Relaxed surfaces of Pt2W2C (P63/mmc)

Miller indices refer to the conventional cell with roughly a = 2.9 Å, c = 19.0 Å. A slab's termination, or an adsorbate's site, needn't be the most stable one. Unless it was free, the lattice is the bulk crystal's, which may come from another functional.

A (10-10) slab (8 C, 16 Pt and 16 W atoms), relaxed in r2SCAN:
40
Lattice="2.8692 0 0 0 18.9584 0 0 0 24.6792" pbc="T T F"
W 0 3.397 7.529
W 0 6.082 7.529
Pt 1.435 1.271 8.327
C 1.435 4.74 8.343
Pt 1.435 8.208 8.327
Pt 0 10.603 9.042
C 0 14.219 9.032
Pt 0 17.834 9.042
W 1.435 12.839 9.638
W 1.435 15.598 9.638
W 1.435 3.344 9.987
W 1.435 6.135 9.987
C 0 4.74 10.832
Pt 0 1.204 10.867
Pt 0 8.275 10.867
C 1.435 14.219 11.33
Pt 1.435 10.702 11.383
Pt 1.435 17.736 11.383
W 0 12.832 12.175
W 0 15.605 12.175
W 0 3.353 12.505
W 0 6.126 12.505
Pt 1.435 1.223 13.296
C 1.435 4.74 13.349
Pt 1.435 8.256 13.296
Pt 0 10.683 13.812
C 0 14.219 13.847
Pt 0 17.754 13.812
W 1.435 12.823 14.692
W 1.435 15.614 14.692
W 1.435 3.36 15.041
W 1.435 6.119 15.041
Pt 0 1.124 15.637
C 0 4.74 15.647
Pt 0 8.355 15.637
C 1.435 14.219 16.336
Pt 1.435 10.751 16.352
Pt 1.435 17.687 16.352
W 0 12.876 17.15
W 0 15.562 17.15

A (10-10) slab with F added as an adsorbate (24 C, 1 F, 48 Pt and 48 W atoms), relaxed in r2SCAN with the first 66 atoms held:
121
Lattice="8.6076 0 0 0 18.9584 0 0 0 24.6792" pbc="T T F"
W 0 3.397 6.279
W 2.869 3.397 6.279
W 5.738 3.397 6.279
W 0 6.082 6.279
W 2.869 6.082 6.279
W 5.738 6.082 6.279
Pt 1.435 1.271 7.077
Pt 4.304 1.271 7.077
Pt 7.173 1.271 7.077
C 1.435 4.74 7.093
C 4.304 4.74 7.093
C 7.173 4.74 7.093
Pt 1.435 8.208 7.077
Pt 4.304 8.208 7.077
Pt 7.173 8.208 7.077
Pt 0 10.603 7.792
Pt 2.869 10.603 7.792
Pt 5.738 10.603 7.792
C 0 14.219 7.782
C 2.869 14.219 7.782
C 5.738 14.219 7.782
Pt 0 17.834 7.792
Pt 2.869 17.834 7.792
Pt 5.738 17.834 7.792
W 1.435 12.839 8.388
W 4.304 12.839 8.388
W 7.173 12.839 8.388
W 1.435 15.598 8.388
W 4.304 15.598 8.388
W 7.173 15.598 8.388
W 1.435 3.344 8.737
W 4.304 3.344 8.737
W 7.173 3.344 8.737
W 1.435 6.135 8.737
W 4.304 6.135 8.737
W 7.173 6.135 8.737
Pt 0 1.204 9.617
Pt 2.869 1.204 9.617
Pt 5.738 1.204 9.617
C 0 4.74 9.582
C 2.869 4.74 9.582
C 5.738 4.74 9.582
Pt 0 8.275 9.617
Pt 2.869 8.275 9.617
Pt 5.738 8.275 9.617
Pt 1.435 10.702 10.133
Pt 4.304 10.702 10.133
Pt 7.173 10.702 10.133
C 1.435 14.219 10.08
C 4.304 14.219 10.08
C 7.173 14.219 10.08
Pt 1.435 17.736 10.133
Pt 4.304 17.736 10.133
Pt 7.173 17.736 10.133
W 0 12.832 10.925
W 2.869 12.832 10.925
W 5.738 12.832 10.925
W 0 15.605 10.925
W 2.869 15.605 10.925
W 5.738 15.605 10.925
W 0 3.353 11.255
W 2.869 3.353 11.255
W 5.738 3.353 11.255
W 0 6.126 11.255
W 2.869 6.126 11.255
W 5.738 6.126 11.255
Pt 1.435 1.225 12.044
Pt 4.301 1.226 12.043
Pt 7.176 1.226 12.043
Pt 1.435 8.256 12.048
Pt 4.307 8.256 12.047
Pt 7.17 8.256 12.047
C 1.435 4.74 12.099
C 4.304 4.74 12.1
C 7.173 4.74 12.1
Pt 0 10.685 12.56
Pt 2.87 10.685 12.56
Pt 5.738 10.684 12.555
C 0.005 14.226 12.605
C 2.864 14.226 12.605
C 5.738 14.222 12.599
Pt 2.874 17.751 12.55
Pt 5.738 17.758 12.573
Pt 8.603 17.751 12.55
W 1.435 12.826 13.447
W 4.301 12.831 13.446
W 7.176 12.831 13.446
W 4.299 15.62 13.44
W 7.178 15.62 13.44
W 1.435 15.622 13.47
W 1.435 3.359 13.793
W 4.304 3.356 13.793
W 7.173 3.356 13.793
W 1.435 6.12 13.792
W 4.304 6.118 13.794
W 7.173 6.118 13.794
Pt 2.871 1.129 14.389
Pt 5.738 1.109 14.382
Pt 8.606 1.129 14.389
C 0 4.738 14.398
C 2.869 4.738 14.398
C 5.738 4.736 14.399
Pt 5.738 8.344 14.395
Pt 2.871 8.351 14.388
Pt 8.606 8.351 14.388
Pt 1.435 17.732 15.036
Pt 1.435 10.73 15.085
Pt 4.318 10.736 15.089
Pt 7.159 10.736 15.089
C 1.435 14.214 15.115
C 4.297 14.236 15.109
C 7.18 14.236 15.109
Pt 4.258 17.685 15.1
Pt 7.219 17.685 15.1
W 5.738 15.615 15.841
W 2.882 12.841 15.87
W 8.595 12.841 15.87
W 5.738 12.868 15.888
W 2.885 15.533 15.989
W 8.592 15.533 15.989
F 1.435 15.79 17.493

A (10-10) slab with F added as an adsorbate (24 C, 1 F, 48 Pt and 48 W atoms), relaxed in r2SCAN with the first 66 atoms held:
121
Lattice="8.6076 0 0 0 18.9584 0 0 0 24.6792" pbc="T T F"
W 0 3.397 6.279
W 2.869 3.397 6.279
W 5.738 3.397 6.279
W 0 6.082 6.279
W 2.869 6.082 6.279
W 5.738 6.082 6.279
Pt 1.435 1.271 7.077
Pt 4.304 1.271 7.077
Pt 7.173 1.271 7.077
C 1.435 4.74 7.093
C 4.304 4.74 7.093
C 7.173 4.74 7.093
Pt 1.435 8.208 7.077
Pt 4.304 8.208 7.077
Pt 7.173 8.208 7.077
Pt 0 10.603 7.792
Pt 2.869 10.603 7.792
Pt 5.738 10.603 7.792
C 0 14.219 7.782
C 2.869 14.219 7.782
C 5.738 14.219 7.782
Pt 0 17.834 7.792
Pt 2.869 17.834 7.792
Pt 5.738 17.834 7.792
W 1.435 12.839 8.388
W 4.304 12.839 8.388
W 7.173 12.839 8.388
W 1.435 15.598 8.388
W 4.304 15.598 8.388
W 7.173 15.598 8.388
W 1.435 3.344 8.737
W 4.304 3.344 8.737
W 7.173 3.344 8.737
W 1.435 6.135 8.737
W 4.304 6.135 8.737
W 7.173 6.135 8.737
Pt 0 1.204 9.617
Pt 2.869 1.204 9.617
Pt 5.738 1.204 9.617
C 0 4.74 9.582
C 2.869 4.74 9.582
C 5.738 4.74 9.582
Pt 0 8.275 9.617
Pt 2.869 8.275 9.617
Pt 5.738 8.275 9.617
Pt 1.435 10.702 10.133
Pt 4.304 10.702 10.133
Pt 7.173 10.702 10.133
C 1.435 14.219 10.08
C 4.304 14.219 10.08
C 7.173 14.219 10.08
Pt 1.435 17.736 10.133
Pt 4.304 17.736 10.133
Pt 7.173 17.736 10.133
W 0 12.832 10.925
W 2.869 12.832 10.925
W 5.738 12.832 10.925
W 0 15.605 10.925
W 2.869 15.605 10.925
W 5.738 15.605 10.925
W 0 3.353 11.255
W 2.869 3.353 11.255
W 5.738 3.353 11.255
W 0 6.126 11.255
W 2.869 6.126 11.255
W 5.738 6.126 11.255
Pt 1.434 1.225 12.044
Pt 4.304 1.225 12.044
Pt 7.173 1.225 12.045
Pt 1.433 8.256 12.046
Pt 4.305 8.256 12.046
Pt 7.173 8.255 12.047
C 1.435 4.741 12.1
C 4.304 4.741 12.1
C 7.173 4.739 12.101
Pt 2.869 10.686 12.56
Pt 5.742 10.683 12.561
Pt 8.604 10.683 12.561
C 0.004 14.22 12.598
C 2.869 14.22 12.601
C 5.734 14.22 12.598
Pt 0.011 17.759 12.554
Pt 2.869 17.75 12.567
Pt 5.727 17.759 12.554
W 1.437 12.827 13.446
W 4.301 12.827 13.446
W 7.173 12.825 13.443
W 7.173 15.615 13.43
W 1.447 15.62 13.453
W 4.291 15.62 13.453
W 1.435 3.358 13.792
W 4.304 3.358 13.792
W 7.173 3.356 13.795
W 1.434 6.121 13.795
W 4.304 6.121 13.795
W 7.173 6.119 13.794
Pt 0.004 1.121 14.388
Pt 2.869 1.124 14.386
Pt 5.734 1.121 14.388
C 0.001 4.738 14.399
C 2.869 4.741 14.398
C 5.738 4.738 14.399
Pt 2.869 8.354 14.387
Pt 5.739 8.354 14.388
Pt 8.607 8.354 14.388
Pt 1.427 10.731 15.089
Pt 4.311 10.731 15.089
Pt 7.173 10.769 15.115
C 1.46 14.234 15.097
C 4.279 14.234 15.097
C 7.173 14.211 15.093
Pt 1.448 17.677 15.104
Pt 4.29 17.677 15.104
Pt 7.173 17.722 15.057
W 2.869 12.837 15.879
W 0.024 12.886 15.897
W 5.714 12.886 15.897
W 5.776 15.591 15.853
W 8.57 15.591 15.853
W 2.869 15.475 16.142
F 2.869 16.071 17.911
